Relaxed point defects in In2Sc2Ir4Ba5Sr7O24 (P2)

Each is one defect in a periodic cell, named by the atoms that it adds and removes. Nearby atoms may have rearranged, and its site needn't be the most stable one. Unless it was free, the lattice is the bulk crystal's, which may come from another functional.

O in place of one Sc atom (Ba10In4Ir8O49Sc3Sr14, charge -3), loosely relaxed in r2SCAN:
88
Lattice="-6.4128 0 9.502 7.3206 0 9.4998 -6.8667 9.8677 0.0011" pbc="T T T"
In -6.833 9.838 0.028
O -1.029 1.545 1.186
O -3.057 5.72 2.023
O -6.545 9.178 2.103
Ir -5.023 5.049 2.319
Ba -2.37 3.193 3.001
Ba 1.161 1.756 3.101
O -5.754 6.575 3.504
O -4.707 4.176 4.185
O -1.374 0.896 4.295
O -4.252 8.638 4.519
Sr -3.127 6.479 4.686
In -6.662 5.07 4.751
Sr -6.639 8.641 4.798
O -1.702 4.214 5.316
O 1.517 1.124 5.492
O -7.678 6.643 5.977
O -0.794 6.688 5.971
O -4.361 8.279 6.004
Ba -4.039 3.214 6.505
Ba -0.629 1.903 6.599
O -2.817 0.582 6.819
O 0.551 4.505 6.848
O -6.317 4.453 6.861
Ir -11.631 9.844 7.098
Ir 2.09 0.045 7.158
O 4.057 0.701 7.184
Ir -8.285 5.064 7.197
Ir -1.426 5.121 7.176
O -6.765 9.189 7.426
O -3.38 5.801 7.483
Sr -5.623 6.837 7.786
Sr -9.037 8.094 7.796
Sr -2.169 8.2 7.754
O -5.352 1.551 8.344
O -2.085 3.533 8.403
O 1.547 1.572 8.456
O -11.31 8.934 8.948
O -7.946 6.018 9.002
O -1.099 6.07 9.004
O -4.422 8.895 8.975
Sr -2.968 1.332 9.469
Ba -6.407 3.683 9.52
Ba 0.446 3.742 9.495
Sc -9.855 5.104 9.524
Sc -2.974 5.11 9.506
In -6.403 9.831 9.504
Sr 3.904 1.351 9.552
O -4.857 6.01 9.995
O 1.974 6.003 9.991
O -8.352 8.911 10.009
O -1.493 8.94 10.083
O -0.615 1.593 10.565
O -3.893 3.494 10.562
O 2.996 3.484 10.587
Sr -7.185 6.816 11.2
Sr -3.782 8.092 11.242
Sr -0.348 6.844 11.26
O -2.568 5.737 11.512
Sr -10.572 8.203 11.511
O -6.007 9.176 11.556
O -3.094 0.71 11.809
Ir -4.521 5.058 11.825
Ir -1.185 9.847 11.93
Ir -8 9.851 11.85
O 0.339 4.398 12.141
O 3.731 0.586 12.202
O -6.486 4.44 12.172
Ba 1.512 1.858 12.431
Ba -1.945 3.049 12.515
O -8.281 8.069 12.889
O -5.115 6.641 13.051
O -1.801 8.255 13.128
O -0.623 0.958 13.63
O -4.23 4.181 13.691
Sr -6.28 8.637 14.175
In -6.168 5.115 14.255
Sr -2.741 6.295 14.26
Sc -2.759 9.815 14.265
O 2.291 0.905 14.736
O -1.258 4.167 14.83
O -3.706 8.254 15.39
Ba -0.201 1.784 15.959
Ba -3.546 3.12 16.019
O -6.276 9.185 16.943
O -2.917 5.749 17.004
Sr -5.127 6.869 17.26
O -1.594 3.501 17.962

O in place of one Sc atom (Ba10In4Ir8O49Sc3Sr14, charge -5), loosely relaxed in r2SCAN:
88
Lattice="-6.4128 0 9.502 7.3206 0 9.4998 -6.8667 9.8677 0.0011" pbc="T T T"
In -6.835 9.859 0.091
O -1.055 1.567 1.217
O -3.023 5.67 1.923
O -6.562 9.186 2.147
Ir -4.996 5.102 2.306
Ba -2.398 3.265 3.019
O -5.618 6.676 3.52
O -4.742 4.147 4.14
O -1.419 0.92 4.31
In -6.634 5.106 4.74
Sr -6.578 8.641 4.816
Sr -2.981 6.973 4.93
O -1.678 4.14 5.326
O 1.51 0.989 5.382
O -1.803 8.916 5.729
O -0.588 6.521 5.94
O -7.728 6.631 5.917
O -4.606 8.156 6.111
Ba 2.859 3.069 6.492
Ba -4.075 3.228 6.468
Ba -0.626 1.867 6.589
O -2.857 0.626 6.784
O -6.326 4.486 6.836
O 0.573 4.373 6.853
Ir -8.307 5.048 7.149
Ir -11.647 9.838 7.127
Ir 1.99 0.024 7.179
Ir -1.377 5.06 7.159
O 3.852 0.834 7.387
O -6.879 9.166 7.395
O -3.339 5.756 7.479
Sr -9.062 8.086 7.732
Sr -5.641 6.836 7.772
Sr -2.253 8.249 7.806
O -5.365 1.554 8.346
O -2.105 3.508 8.385
O 1.478 1.64 8.466
O -7.988 6.02 8.956
O -1.062 6.028 8.999
O -4.517 8.93 9.018
O -11.247 8.98 8.968
Sr -2.983 1.354 9.429
Ba -6.443 3.671 9.446
In 0.404 0.002 9.464
Ba 0.441 3.782 9.499
Sc -9.866 5.088 9.466
Sc -2.969 5.108 9.458
Sr 3.853 1.39 9.639
O -8.403 8.925 9.917
O -4.865 6.012 9.967
O 2.004 6.076 9.98
O -1.527 8.943 10.141
O -0.642 1.67 10.518
O -3.916 3.501 10.505
O 2.944 3.511 10.577
Sr -7.218 6.808 11.141
Sr -3.833 8.106 11.23
Sr -0.369 6.873 11.253
Sr -10.596 8.152 11.268
O -2.587 5.767 11.476
O -6.077 9.202 11.506
Ir -1.212 0.037 11.742
O -3.181 0.707 11.77
Ir -4.532 5.06 11.775
Ir -1.214 9.859 11.963
O -6.49 4.426 12.119
O 0.333 4.53 12.14
O 3.701 0.592 12.215
Ba 1.501 1.898 12.415
Ba -1.961 3.121 12.453
Ba -5.294 1.792 12.553
O -8.526 8.105 12.598
O -5.126 6.632 12.991
O -1.834 8.261 13.138
O -0.656 1.139 13.407
O -4.226 4.162 13.643
Sr -6.347 8.624 14.079
In -6.139 5.039 14.221
Sr -2.768 6.287 14.246
Sc -2.796 9.822 14.276
O 2.227 0.864 14.736
O -1.257 4.157 14.788
O -3.695 8.243 15.42
Ba -0.401 1.412 15.851
O -2.953 5.712 16.944
O -6.21 9.125 17.147
Sr -5.163 6.858 17.217
O -1.612 3.497 17.942

O in place of one Sc atom (Ba10In4Ir8O49Sc3Sr14, charge -2, atomic moments summing to 0.9 μB), loosely relaxed in r2SCAN:
88
Lattice="-6.4128 0 9.502 7.3206 0 9.4998 -6.8667 9.8677 0.0011" pbc="T T T"
In -6.849 9.84 0.022
O -1.03 1.546 1.189
Sr -4.234 8.154 1.938
O -3.057 5.75 2.035
O -6.544 9.184 2.1
Ir -5.021 5.055 2.326
Ba -2.37 3.193 3.001
Ba 1.165 1.752 3.105
O -5.758 6.579 3.511
O -4.703 4.19 4.191
O -1.369 0.902 4.286
O -4.222 8.647 4.495
Sr -3.144 6.47 4.694
In -6.661 5.08 4.758
Sr -6.633 8.645 4.795
O -1.705 4.219 5.313
O 1.535 1.119 5.479
O -7.679 6.646 5.98
O -0.805 6.689 5.962
O -4.332 8.288 5.968
Ba -4.036 3.217 6.503
Ba -0.623 1.899 6.572
O -2.815 0.585 6.828
O -6.32 4.451 6.86
O 0.552 4.508 6.852
Ir -11.629 9.845 7.104
Ir 2.09 0.04 7.151
O 4.052 0.703 7.169
Ir -8.284 5.064 7.198
Ir -1.425 5.118 7.174
O -6.77 9.182 7.408
O -3.38 5.794 7.48
Sr -2.174 8.201 7.747
Sr -5.616 6.836 7.773
Sr -9.039 8.087 7.782
O -5.356 1.551 8.342
O -2.076 3.527 8.41
O 1.522 1.561 8.452
O -7.946 6.018 9.005
O -1.105 6.066 9.002
O -11.311 8.944 8.961
O -4.434 8.892 8.974
Sr -2.986 1.347 9.437
Sr 3.904 1.352 9.539
Ba -6.402 3.68 9.514
Ba 0.447 3.75 9.504
Sc -9.853 5.102 9.524
Sc -2.975 5.107 9.505
In -6.411 9.809 9.466
O -4.861 6.006 9.999
O 1.982 6.018 10.005
O -8.367 8.901 10.026
O -1.5 8.943 10.083
O -0.611 1.539 10.617
O -3.882 3.48 10.586
O 2.995 3.491 10.593
Sr -7.179 6.786 11.191
Sr -3.782 8.091 11.239
Sr -0.366 6.843 11.258
O -2.575 5.735 11.516
O -6.064 9.208 11.556
O -3 0.673 11.814
Ir -4.525 5.056 11.83
Ir -8.023 9.83 11.863
Ir -1.188 9.848 11.929
O 0.343 4.399 12.141
O 3.726 0.581 12.201
O -6.484 4.429 12.176
Ba 1.529 1.879 12.46
Ba -1.936 3.103 12.523
O -8.26 8.163 12.879
O -5.137 6.648 13.04
O -1.796 8.259 13.133
O -0.634 0.923 13.608
O -4.226 4.185 13.695
Sr -6.211 8.633 14.243
In -6.167 5.11 14.259
Sr -2.742 6.306 14.266
Sc -2.75 9.817 14.268
O 2.286 0.895 14.742
O -1.258 4.17 14.833
O -3.709 8.257 15.394
Ba -0.218 1.781 15.965
Ba -3.546 3.12 16.038
O -6.271 9.179 16.938
O -2.916 5.747 17.012
Sr -5.126 6.86 17.275
O -1.586 3.504 17.965

O in place of one Sc atom (Ba10In4Ir8O49Sc3Sr14, charge -4, atomic moments summing to 0.9 μB), loosely relaxed in r2SCAN:
88
Lattice="-6.4128 0 9.502 7.3206 0 9.4998 -6.8667 9.8677 0.0011" pbc="T T T"
In -6.858 9.861 0.07
O -1.059 1.564 1.21
O -3.03 5.719 1.945
O -6.573 9.186 2.127
Ir -4.996 5.109 2.313
Ba -2.389 3.264 3.022
Ba 1.113 1.788 3.058
O -5.62 6.681 3.522
O -4.732 4.165 4.148
O -1.417 0.916 4.301
In -6.629 5.112 4.746
Sr -6.576 8.644 4.815
Sr -3.018 6.896 4.912
O -1.678 4.153 5.325
O 1.531 0.986 5.38
O -0.589 6.527 5.932
O -7.725 6.629 5.922
O -4.575 8.159 6.09
Ba 2.852 3.068 6.511
Ba -4.07 3.231 6.47
Ba -0.609 1.856 6.576
O -2.863 0.622 6.787
O -6.33 4.471 6.836
O 0.574 4.379 6.863
Ir 2.004 0.021 7.174
Ir -8.304 5.047 7.155
Ir -1.375 5.064 7.16
O 3.878 0.829 7.359
O -6.862 9.162 7.404
O -3.336 5.763 7.472
Sr -9.059 8.087 7.731
Sr -5.631 6.838 7.76
Sr -2.256 8.255 7.775
O -5.385 1.553 8.331
O -2.096 3.51 8.387
O 1.479 1.625 8.472
O -7.987 6.026 8.965
O -1.072 6.038 8.996
O -4.505 8.92 9.009
O -11.262 8.98 8.959
Sr -3.01 1.366 9.421
Ba -6.437 3.67 9.449
Ba 0.442 3.777 9.501
Sc -9.865 5.095 9.476
Sc -2.97 5.109 9.456
In -6.433 9.855 9.461
Sr 3.857 1.394 9.621
O -8.396 8.956 9.943
O -4.87 6.011 9.97
O 2 6.074 9.987
O -1.542 8.946 10.13
O -3.912 3.502 10.513
O -0.654 1.619 10.554
O 2.952 3.517 10.594
Sr -7.21 6.802 11.149
Sr -3.819 8.1 11.228
Sr -0.381 6.869 11.251
Sr -10.657 8.156 11.257
O -2.588 5.758 11.477
O -6.089 9.194 11.529
Ir -1.217 0.017 11.761
O -3.17 0.699 11.777
Ir -4.533 5.058 11.778
Ir -1.222 9.86 11.954
O -6.492 4.435 12.122
O 0.338 4.517 12.147
O 3.693 0.598 12.213
Ba 1.504 1.908 12.433
Ba -1.978 3.155 12.449
O -8.536 8.196 12.64
O -5.125 6.63 12.985
O -1.832 8.266 13.138
O -0.723 1.045 13.381
O -4.225 4.168 13.649
Sr -6.24 8.594 14.113
In -6.138 5.036 14.227
Sr -2.76 6.296 14.253
Sc -2.793 9.825 14.274
O 2.213 0.863 14.728
O -1.251 4.141 14.795
O -8.203 8.915 15.153
O -3.708 8.246 15.409
Ba -0.39 1.464 15.865
Ir -4.337 9.839 16.618
O -2.946 5.715 16.956
O -6.228 9.127 17.12
Sr -5.158 6.85 17.23
O -1.607 3.501 17.949

O in place of one Ir atom (Ba10In4Ir7O49Sc4Sr14, charge -3), loosely relaxed in r2SCAN:
88
Lattice="-6.4128 0 9.502 7.3206 0 9.4998 -6.8667 9.8677 0.0011" pbc="T T T"
O -1.042 1.57 1.093
O -3.051 5.748 1.944
O -6.546 9.201 2.044
Ir -5.005 5.09 2.283
Ba -2.403 3.21 2.897
O -5.604 6.674 3.508
O -1.31 0.862 4.197
O -4.714 4.191 4.161
In -6.616 5.115 4.725
Sr -6.609 8.604 4.726
Sr -3.085 6.272 4.86
In 0.075 5.136 4.974
O 1.852 0.85 5.178
O -1.749 4.053 5.159
O -4.158 8.259 5.833
O -7.644 6.681 5.943
O -0.802 6.866 5.858
Ba -0.422 1.913 6.332
Ba -3.811 3.304 6.588
O -2.735 0.536 6.719
O 4.129 0.557 6.778
O -6.3 4.462 6.808
O 0.813 4.474 6.854
Ir -4.718 0.002 7.063
Ir -8.263 5.09 7.145
Ir -4.708 9.844 7.063
O -6.695 9.216 7.377
O -3.522 5.771 7.571
Sr 1.192 6.797 7.699
Sr -2.08 7.963 7.69
Sr -9.014 8.095 7.712
Sr -5.612 6.876 7.781
O -1.662 2.825 8.139
O -5.291 1.563 8.349
O 1.59 1.56 8.314
O -11.286 8.921 8.904
O -4.42 8.968 8.924
O -7.953 6.033 8.981
O -1.136 6.147 9.151
O -2.365 3.416 9.293
In 0.475 0.029 9.45
Sr 3.909 1.325 9.436
Ba 0.371 3.838 9.361
Sr -2.966 1.155 9.489
Ba -6.361 3.788 9.482
Sc -9.858 5.095 9.456
Sc -2.972 5.352 9.473
O 2.013 6.055 9.961
O -8.364 8.942 10.016
O -1.529 9.006 9.994
O -4.935 6.154 10.071
O 2.916 3.499 10.519
O -0.546 1.54 10.651
O -4.129 3.514 10.773
Sr -10.673 8.065 11.235
Sr -3.83 8.139 11.242
Sr -7.236 6.851 11.278
Sr -0.417 6.878 11.282
O -6.091 9.206 11.546
O -2.654 5.824 11.6
Ir 5.669 0.002 11.851
Ir -4.635 5.157 11.905
Ir -8.055 9.853 11.87
O -3.152 0.603 12.143
O 3.71 0.626 12.136
O 0.346 4.496 12.126
O -6.576 4.551 12.211
Ba -1.992 3.243 12.323
Ba -5.389 1.924 12.448
Ba 1.489 1.92 12.433
O -5.185 6.74 13.114
O -8.708 8.263 13.057
O -1.783 8.299 13.101
O -0.875 0.908 13.72
O -4.336 4.201 13.705
Sr -2.828 6.321 14.219
Sr -6.154 8.653 14.215
Sc -9.584 9.81 14.214
Sc -2.734 9.856 14.225
O 2.287 0.949 14.722
O -1.23 4.212 14.757
O -3.714 8.297 15.334
Ba -3.483 3.191 15.95
Ba -0.063 1.89 15.988
O -6.236 9.242 16.901
O -2.88 5.796 16.968
O -1.577 3.49 17.881
In -5.945 9.85 18.963

O in place of one In atom (Ba10In3Ir8O49Sc4Sr14, charge -1, atomic moments summing to 1.8 μB), loosely relaxed in r2SCAN:
88
Lattice="-6.4128 0 9.502 7.3206 0 9.4998 -6.8667 9.8677 0.0011" pbc="T T T"
O -1.057 1.552 1.152
Sr -4.312 8.076 1.708
O -3.058 5.754 2.014
O -6.56 9.189 2.075
Ir -5.009 5.076 2.31
Ba 1 1.87 2.989
Ba -2.426 3.18 2.985
O -5.642 6.643 3.527
O -4.716 4.172 4.167
O -1.344 0.886 4.276
In -6.645 5.085 4.737
Sr -3.214 6.292 4.728
Sr -6.681 8.562 4.694
Sc -3.208 9.815 4.741
O 1.789 0.884 5.288
O -1.705 4.134 5.325
O -4.191 8.249 5.823
O -7.691 6.633 5.931
O -0.804 6.616 5.962
Ba -4.021 3.165 6.499
Ba -0.571 1.785 6.6
O -2.81 0.583 6.812
O 4.047 0.56 6.801
O -6.317 4.457 6.831
O 0.555 4.426 6.859
O -6.635 9.125 7.14
Ir -4.746 9.771 7.101
Ir -1.419 5.03 7.183
Ir -8.283 5.074 7.168
O -3.378 5.699 7.472
Sr -2.077 8.035 7.747
Sr -5.583 6.852 7.754
Sr -8.908 8.161 7.839
O -5.363 1.544 8.343
O 1.726 1.549 8.282
O -2.076 3.447 8.413
O -4.192 8.779 8.708
O -11.351 8.927 8.915
O -7.956 6.032 8.989
O -1.112 5.986 9.012
Sr -2.996 1.289 9.504
Sr 3.926 1.329 9.521
Ba 0.423 3.634 9.544
Ba -6.43 3.741 9.494
Sc -9.849 5.097 9.495
Sc -3.006 5.072 9.495
In 0.447 9.842 9.491
O 1.501 1.222 9.697
O -4.897 6.032 9.986
O 1.982 6.01 9.975
O -8.625 8.897 10.146
O -1.514 8.946 10.058
O -3.938 3.479 10.586
O 3.018 3.528 10.583
O -0.947 1.628 10.844
Sr -3.983 8.203 11.11
Sr -0.431 6.838 11.227
Sr -7.296 6.908 11.193
O -2.634 5.77 11.494
Ir -4.58 5.087 11.815
O -6.265 9.118 11.842
Ir -1.2 9.847 11.907
Ir -8.106 9.855 11.886
O 0.334 4.469 12.142
O -3.189 0.568 12.208
O 3.712 0.582 12.187
O -6.546 4.469 12.151
Ba 1.434 1.796 12.318
Ba -2.001 3.248 12.515
O -5.181 6.654 13.034
O -8.679 8.276 13.112
O -1.78 8.269 13.125
O -4.292 4.188 13.683
O -0.905 0.901 13.763
In -6.209 5.086 14.247
Sr -2.768 6.355 14.233
Sc -2.765 9.823 14.239
Sr -6.176 8.587 14.277
O 2.244 0.887 14.706
O -1.262 4.17 14.827
O -3.745 8.267 15.356
Ba -0.114 1.862 15.999
Ba -3.536 3.23 16.01
Ir -4.319 9.845 16.579
O -6.279 9.185 16.901
O -2.913 5.749 16.975
Sr -5.101 6.82 17.258
O -1.6 3.48 17.904

O in place of one In atom (Ba10In3Ir8O49Sc4Sr14, charge -3), loosely relaxed in r2SCAN:
88
Lattice="-6.4128 0 9.502 7.3206 0 9.4998 -6.8667 9.8677 0.0011" pbc="T T T"
O -1.063 1.553 1.149
Sr -4.307 8.095 1.731
O -3.059 5.758 2.013
O -6.555 9.189 2.074
Ir -5.01 5.077 2.308
Ba 0.99 1.882 2.985
Ba -2.444 3.174 2.981
O -5.647 6.641 3.529
O -4.713 4.177 4.169
O -1.356 0.893 4.28
In -6.644 5.077 4.74
Sr -3.217 6.303 4.738
Sr -6.646 8.576 4.736
Sc -3.214 9.829 4.713
O 1.772 0.92 5.228
O -1.712 4.129 5.327
O -4.205 8.248 5.797
O -7.699 6.617 5.916
O -0.797 6.609 5.971
Ba -4.02 3.158 6.506
Ba -0.539 1.729 6.635
O -2.817 0.586 6.801
O 4.099 0.582 6.795
O -6.315 4.463 6.839
O 0.553 4.416 6.861
Ir -4.734 9.789 7.063
Ir -1.421 5.028 7.186
Ir -8.286 5.073 7.17
O -6.714 9.102 7.157
O -3.381 5.702 7.472
Sr -2.101 8.065 7.732
Sr -5.579 6.931 7.776
Sr -8.882 8.177 7.855
O -5.356 1.544 8.348
O 1.75 1.562 8.262
O -2.089 3.454 8.408
O -4.173 8.725 8.724
O -11.358 8.915 8.915
O -7.963 6.029 8.996
O -1.109 5.992 9.014
Sr 3.929 1.275 9.469
Ba 0.409 3.592 9.544
Ba -6.434 3.757 9.497
Sc -9.854 5.102 9.496
Sc -3.006 5.08 9.498
In 0.455 9.845 9.493
Sr -2.94 1.282 9.555
O 1.547 1.203 9.696
O -4.898 6.019 9.993
O 1.981 6.021 9.977
O -1.485 8.934 10.065
O -8.656 8.881 10.156
O -3.945 3.49 10.573
O 3.021 3.533 10.575
O -0.939 1.736 10.81
Sr -4.026 8.228 11.07
Sr -0.429 6.84 11.238
Sr -7.301 6.985 11.2
O -2.626 5.756 11.505
Ir -4.579 5.083 11.822
O -6.171 9.1 11.858
Ir -1.194 9.845 11.911
Ir -8.13 9.857 11.908
O 0.331 4.477 12.145
O -3.242 0.603 12.183
O 3.723 0.588 12.188
O -6.553 4.477 12.153
Ba 1.389 1.734 12.271
Ba -2.008 3.217 12.521
O -5.166 6.629 13.07
O -1.764 8.268 13.137
O -8.654 8.236 13.154
O -4.297 4.177 13.685
O -0.908 0.913 13.771
Sr -2.771 6.35 14.229
Sr -6.206 8.583 14.246
Sc -2.77 9.818 14.236
In -6.213 5.076 14.254
O 2.247 0.886 14.706
O -1.26 4.161 14.832
O -3.749 8.263 15.351
Ba -0.103 1.856 15.997
Ba -3.536 3.197 15.987
Ir -4.319 9.84 16.58
O -6.277 9.184 16.906
O -2.923 5.738 16.97
Sr -5.111 6.82 17.253
O -1.604 3.482 17.908

O in place of one In atom (Ba10In3Ir8O49Sc4Sr14, charge -5), loosely relaxed in r2SCAN:
88
Lattice="-6.4128 0 9.502 7.3206 0 9.4998 -6.8667 9.8677 0.0011" pbc="T T T"
O -1.109 1.553 1.17
Sr -4.318 8.091 1.735
O -3.036 5.773 1.991
O -6.596 9.161 2.066
Ir -4.98 5.082 2.279
Ba -2.469 3.123 2.951
O -5.643 6.638 3.494
O -4.676 4.193 4.168
O -1.291 0.861 4.322
In -6.615 5.079 4.703
Sr -3.204 6.276 4.722
Sr -6.633 8.577 4.715
Sc -3.257 9.794 4.705
Sc -10.048 9.788 4.859
O 1.761 0.917 5.128
O -1.704 4.12 5.32
O -4.21 8.16 5.786
O -7.654 6.618 5.886
O -0.828 6.613 5.96
Ba -3.995 3.151 6.53
Ba -0.529 1.773 6.61
O 4.086 0.555 6.719
O -6.292 4.441 6.814
O 0.57 4.474 6.834
O -2.831 0.59 6.907
Ir -4.761 9.809 6.959
Ir -8.253 5.083 7.132
O -6.739 9.107 7.11
Ir -1.409 5.029 7.191
Ir -11.655 9.816 7.156
O -3.379 5.67 7.482
Sr -5.563 6.935 7.739
Sr -2.137 8.055 7.737
Sr -8.862 8.172 7.849
O 1.69 1.727 7.875
O -5.391 1.537 8.384
O -2.058 3.46 8.429
O -4.213 8.731 8.613
O -7.918 6.033 8.961
O -1.101 6.024 8.994
O -11.409 8.901 8.991
Sr 3.8 1.327 9.289
Ba -6.435 3.763 9.493
Sc -9.82 5.133 9.461
Sc -2.979 5.093 9.511
In 0.382 9.837 9.524
Sr -2.951 1.259 9.552
Ba 0.601 3.233 9.557
O -4.876 6.043 9.979
O 2.012 6.022 9.964
O -8.657 8.843 10.143
O -1.556 8.944 10.103
O 1.984 0.984 10.462
O -3.952 3.498 10.549
O 3.108 3.596 10.528
O -0.942 1.665 10.799
Sr -4.189 8.619 10.977
Sr -0.441 6.811 11.217
Sr -7.285 6.948 11.208
O -2.59 5.693 11.536
Ir -4.573 5.094 11.804
Ir -8.173 9.819 11.914
O -6.297 8.999 12.002
Ir -1.216 9.841 11.972
O -3.286 0.61 12.118
O -6.561 4.498 12.129
O 0.359 4.472 12.114
Ba -5.439 1.881 12.445
O 3.773 0.617 12.507
Ba 1.366 1.771 12.503
Ba -1.986 3.191 12.475
O -5.15 6.612 13.098
O -8.717 8.205 13.136
O -1.709 8.26 13.218
O -4.301 4.155 13.633
O -0.961 0.867 13.78
In -6.217 5.074 14.239
Sr -2.776 6.355 14.195
Sr -6.21 8.553 14.309
O 2.238 0.861 14.826
O -1.209 4.17 14.783
O -3.758 8.231 15.42
Ba -3.518 3.244 15.899
Ba -0.127 1.843 15.995
O -2.889 5.767 16.942
O -6.303 9.167 16.94
Sr -5.126 6.785 17.287
O -1.572 3.509 17.853

O in place of one In atom (Ba10In3Ir8O49Sc4Sr14, charge -2, atomic moments summing to 0.9 μB), loosely relaxed in r2SCAN:
88
Lattice="-6.4128 0 9.502 7.3206 0 9.4998 -6.8667 9.8677 0.0011" pbc="T T T"
O -1.065 1.549 1.147
Sr -4.32 8.083 1.724
O -3.058 5.761 2.015
O -6.553 9.195 2.077
Ir -5.009 5.076 2.309
Ba -2.431 3.174 2.978
O -5.646 6.641 3.529
O -4.712 4.174 4.166
O -1.355 0.893 4.276
In -6.644 5.08 4.739
Sr -3.216 6.307 4.734
Sr -6.658 8.576 4.737
Sc -3.229 9.84 4.783
O 1.769 0.917 5.234
O -1.71 4.136 5.325
O -4.194 8.248 5.812
O -7.698 6.619 5.921
O -0.806 6.615 5.964
Ba -4.019 3.164 6.499
Ba -0.545 1.739 6.622
O -2.819 0.587 6.805
O 4.1 0.587 6.813
O -6.316 4.461 6.834
O 0.555 4.427 6.859
Ir -4.737 9.789 7.076
Ir -1.42 5.031 7.185
Ir -8.286 5.071 7.168
O -6.702 9.107 7.162
O -3.381 5.698 7.471
Sr -2.105 8.058 7.749
Sr -5.579 6.922 7.773
Sr -8.878 8.173 7.841
O -5.357 1.545 8.345
O 1.718 1.555 8.272
O -2.078 3.451 8.415
O -4.185 8.74 8.739
O -11.352 8.926 8.917
O -7.96 6.026 8.991
O -1.111 5.991 9.015
Sr -2.974 1.285 9.503
Sr 3.917 1.279 9.48
Ba 0.422 3.624 9.529
Ba -6.432 3.744 9.49
Sc -9.85 5.097 9.493
Sc -3.006 5.079 9.493
In 0.449 9.843 9.491
O 1.512 1.23 9.698
O -4.901 6.014 9.99
O 1.981 6.014 9.974
O -1.492 8.931 10.067
O -8.651 8.884 10.155
O -3.932 3.479 10.583
O 3.022 3.53 10.579
O -0.937 1.648 10.829
Sr -4.002 8.205 11.073
Sr -0.427 6.843 11.239
Sr -7.294 6.931 11.182
O -2.629 5.763 11.499
Ir -4.577 5.082 11.818
O -6.238 9.113 11.848
Ir -1.196 9.843 11.91
Ir -8.105 9.854 11.881
O 0.335 4.465 12.14
O -3.184 0.582 12.204
O 3.715 0.576 12.184
O -6.546 4.469 12.152
Ba 1.433 1.774 12.291
Ba -5.415 1.875 12.485
Ba -2.005 3.243 12.525
O -5.183 6.645 13.041
O -8.67 8.288 13.126
O -1.769 8.267 13.134
O -4.29 4.188 13.686
O -0.906 0.9 13.754
Sr -2.768 6.352 14.233
Sc -2.767 9.818 14.236
In -6.211 5.08 14.251
Sr -6.186 8.581 14.28
O 2.243 0.881 14.701
O -1.261 4.162 14.827
O -3.751 8.264 15.352
Ba -0.103 1.863 16
Ba -3.54 3.204 15.999
Ir -4.321 9.842 16.579
O -6.279 9.182 16.905
O -2.92 5.741 16.972
Sr -5.105 6.825 17.255
O -1.605 3.479 17.907

O in place of one In atom (Ba10In3Ir8O49Sc4Sr14, charge -4, atomic moments summing to 0.9 μB), loosely relaxed in r2SCAN:
88
Lattice="-6.4128 0 9.502 7.3206 0 9.4998 -6.8667 9.8677 0.0011" pbc="T T T"
O -1.095 1.556 1.17
Sr -4.316 8.09 1.734
O -3.041 5.768 1.999
O -6.596 9.165 2.066
Ir -4.984 5.074 2.284
Ba -2.458 3.14 2.965
O -5.645 6.633 3.497
O -4.687 4.188 4.171
O -1.306 0.865 4.313
In -6.627 5.075 4.704
Sr -3.211 6.286 4.729
Sr -6.652 8.568 4.705
Sc -10.064 9.796 4.833
O 1.773 0.884 5.161
O -1.707 4.124 5.327
O -4.216 8.208 5.789
O -7.659 6.616 5.892
O -0.817 6.612 5.97
Ba -4.005 3.157 6.533
Ba -0.556 1.768 6.608
O 4.082 0.558 6.733
O -6.3 4.445 6.816
O 0.563 4.441 6.85
O -2.832 0.59 6.89
Ir -4.762 9.805 6.988
Ir -8.262 5.081 7.136
O -6.729 9.101 7.115
Ir -11.655 9.821 7.144
Ir -1.411 5.03 7.195
O -3.377 5.695 7.481
Sr -5.598 6.895 7.74
Sr -2.12 8.05 7.742
O 1.704 1.619 7.929
Sr -8.874 8.174 7.856
O -5.385 1.536 8.381
O -2.062 3.46 8.429
O -4.254 8.76 8.592
O -7.923 6.032 8.964
O -1.098 6.019 8.999
O -11.398 8.903 8.978
Sr 3.899 1.353 9.325
Ba -6.432 3.76 9.5
Sc -9.824 5.128 9.471
Sc -2.981 5.095 9.515
In 0.398 9.836 9.52
Sr -2.949 1.266 9.554
Ba 0.574 3.281 9.553
O 2.01 6.014 9.967
O -4.875 6.055 9.984
O -1.561 8.955 10.087
O -8.652 8.851 10.152
O 1.977 0.965 10.368
O 3.097 3.577 10.535
O -3.954 3.501 10.553
O -0.919 1.666 10.797
Sr -4.179 8.578 10.979
Sr -0.444 6.812 11.219
Sr -7.288 6.947 11.216
O -2.595 5.7 11.533
Ir -4.574 5.096 11.81
Ir -8.162 9.827 11.914
O -6.283 9.014 11.984
Ir -1.219 9.845 11.959
O -3.275 0.619 12.128
O -6.558 4.495 12.137
O 0.358 4.461 12.112
O 3.756 0.616 12.448
Ba 1.369 1.76 12.481
Ba -5.434 1.879 12.458
Ba -1.989 3.199 12.472
O -5.154 6.614 13.098
O -8.711 8.213 13.14
O -1.724 8.266 13.2
O -4.301 4.155 13.644
O -0.94 0.887 13.776
In -6.216 5.073 14.246
Sr -2.777 6.36 14.192
Sc -9.634 9.811 14.179
Sr -6.193 8.552 14.303
O 2.237 0.868 14.808
O -1.226 4.167 14.789
O -3.755 8.239 15.41
Ba -3.52 3.245 15.916
Ba -0.118 1.847 15.996
O -2.896 5.759 16.948
O -6.302 9.17 16.937
Sr -5.122 6.786 17.287
O -1.578 3.506 17.856
